Relaxed structures: Tl(0001) on HfN(001) (rock salt structure)

The metal film is strained to fit the substrate, and the learned potential PET-MAD placed it. DFT then relaxed the substrate's upper half and the film's two nearest planes, with the rest of the film rigid.

The strained film alone (36 Tl atoms), relaxed in r2SCAN+rVV10:
36
Lattice="-6.3852 0 0 -3.1926 -15.9631 0 0 0 28.9257" pbc="T T F"
Tl -7.939 -14.232 15.18
Tl -4.751 -12.448 15.155
Tl -7.944 -10.67 15.181
Tl -4.751 -8.917 15.165
Tl -1.56 -7.11 15.175
Tl -4.748 -5.378 15.172
Tl -1.559 -3.558 15.163
Tl -4.747 -1.827 15.179
Tl -1.556 -0.019 15.156
Tl -3.594 -14.18 17.785
Tl -6.784 -12.421 17.782
Tl -3.601 -10.644 17.787
Tl -6.788 -8.863 17.783
Tl -3.602 -7.105 17.787
Tl -6.789 -5.305 17.784
Tl -3.597 -3.561 17.785
Tl -0.403 -1.758 17.786
Tl -3.592 -0.011 17.782
Tl -7.936 -14.221 20.256
Tl -4.744 -12.447 20.256
Tl -7.937 -10.673 20.256
Tl -4.744 -8.9 20.256
Tl -1.551 -7.126 20.256
Tl -4.744 -5.352 20.256
Tl -1.551 -3.579 20.256
Tl -4.744 -1.805 20.256
Tl -1.551 -0.031 20.256
Tl -3.68 -14.221 23.014
Tl -6.872 -12.447 23.014
Tl -3.68 -10.673 23.014
Tl -6.872 -8.9 23.014
Tl -3.68 -7.126 23.014
Tl -6.872 -5.352 23.014
Tl -3.68 -3.579 23.014
Tl -0.487 -1.805 23.014
Tl -3.68 -0.031 23.014

The substrate's slab alone (40 Hf and 40 N atoms), relaxed in r2SCAN+rVV10:
80
Lattice="-6.3852 0 0 -3.1926 -15.9631 0 0 0 28.9257" pbc="T T F"
N -7.982 -14.367 5.5
N -4.789 -14.367 5.5
N -7.982 -11.175 5.5
N -4.789 -11.175 5.5
N -4.789 -7.982 5.5
N -1.596 -7.982 5.5
N -4.789 -4.789 5.5
N -1.596 -4.789 5.5
N -4.789 -1.597 5.5
N -1.596 -1.597 5.5
Hf -6.385 -12.771 5.663
Hf -3.192 -12.771 5.663
Hf -6.385 -9.578 5.663
Hf -3.192 -9.578 5.663
Hf -6.385 -6.386 5.663
Hf -3.192 -6.386 5.663
Hf -6.385 -3.193 5.663
Hf -3.192 -3.193 5.663
Hf -3.193 0 5.663
Hf 0 0 5.663
Hf -7.982 -14.367 7.816
Hf -4.789 -14.367 7.816
N -6.385 -12.771 7.816
N -3.193 -12.771 7.816
Hf -7.982 -11.174 7.816
Hf -4.789 -11.174 7.816
N -6.385 -9.578 7.816
N -3.193 -9.578 7.816
Hf -4.789 -7.982 7.816
Hf -1.596 -7.982 7.816
N -6.385 -6.385 7.816
N -3.193 -6.385 7.816
Hf -4.789 -4.789 7.816
Hf -1.596 -4.789 7.816
N -6.385 -3.193 7.816
N -3.193 -3.193 7.816
Hf -4.789 -1.596 7.816
Hf -1.596 -1.596 7.816
N -3.193 0 7.816
N 0 0 7.816
N -7.982 -14.367 10.099
N -4.789 -14.367 10.099
Hf -6.385 -12.771 10.06
Hf -3.193 -12.771 10.06
N -7.982 -11.174 10.099
N -4.789 -11.174 10.099
Hf -6.385 -9.578 10.06
Hf -3.193 -9.578 10.06
N -4.789 -7.982 10.099
N -1.597 -7.982 10.099
Hf -6.385 -6.385 10.06
Hf -3.193 -6.385 10.06
N -4.789 -4.789 10.099
N -1.597 -4.789 10.099
Hf -6.385 -3.193 10.06
Hf -3.193 -3.193 10.06
N -4.789 -1.596 10.099
N -1.597 -1.596 10.099
Hf -3.193 0 10.06
Hf 0 0 10.06
Hf -7.982 -14.367 12.238
Hf -4.789 -14.367 12.238
Hf -7.982 -11.175 12.238
Hf -4.789 -11.175 12.238
Hf -4.789 -7.982 12.238
Hf -1.596 -7.982 12.238
Hf -4.789 -4.789 12.238
Hf -1.596 -4.789 12.238
Hf -4.789 -1.597 12.238
Hf -1.596 -1.597 12.238
N -6.385 -12.771 12.39
N -3.193 -12.771 12.39
N -6.385 -9.578 12.39
N -3.193 -9.578 12.39
N -6.385 -6.386 12.39
N -3.193 -6.386 12.39
N -6.385 -3.193 12.39
N -3.193 -3.193 12.39
N -3.193 0 12.39
N 0 0 12.39

The strained film alone (36 Tl atoms), relaxed in r2SCAN+rVV10:
36
Lattice="-6.3852 0 0 -3.1926 -15.9631 0 0 0 28.9257" pbc="T T F"
Tl -7.361 -14.21 14.925
Tl -4.168 -12.436 14.925
Tl -7.361 -10.662 14.925
Tl -4.168 -8.889 14.925
Tl -7.361 -7.115 14.925
Tl -4.168 -5.341 14.925
Tl -0.976 -3.568 14.925
Tl -4.168 -1.794 14.925
Tl -0.976 -0.02 14.925
Tl -2.987 -14.23 17.541
Tl -6.179 -12.457 17.541
Tl -2.987 -10.683 17.541
Tl -6.179 -8.909 17.541
Tl -2.987 -7.136 17.541
Tl -6.179 -5.362 17.541
Tl -2.987 -3.589 17.541
Tl -6.179 -1.815 17.541
Tl -2.987 -0.041 17.541
Tl -7.347 -14.233 19.996
Tl -4.154 -12.46 19.996
Tl -7.347 -10.686 19.996
Tl -4.154 -8.912 19.996
Tl -7.347 -7.138 19.996
Tl -4.154 -5.365 19.996
Tl -0.961 -3.591 19.996
Tl -4.154 -1.817 19.996
Tl -0.961 -0.044 19.996
Tl -3.09 -14.233 22.754
Tl -6.282 -12.46 22.754
Tl -3.09 -10.686 22.754
Tl -6.282 -8.912 22.754
Tl -3.09 -7.138 22.754
Tl -6.282 -5.365 22.754
Tl -3.09 -3.591 22.754
Tl -6.282 -1.817 22.754
Tl -3.09 -0.044 22.754
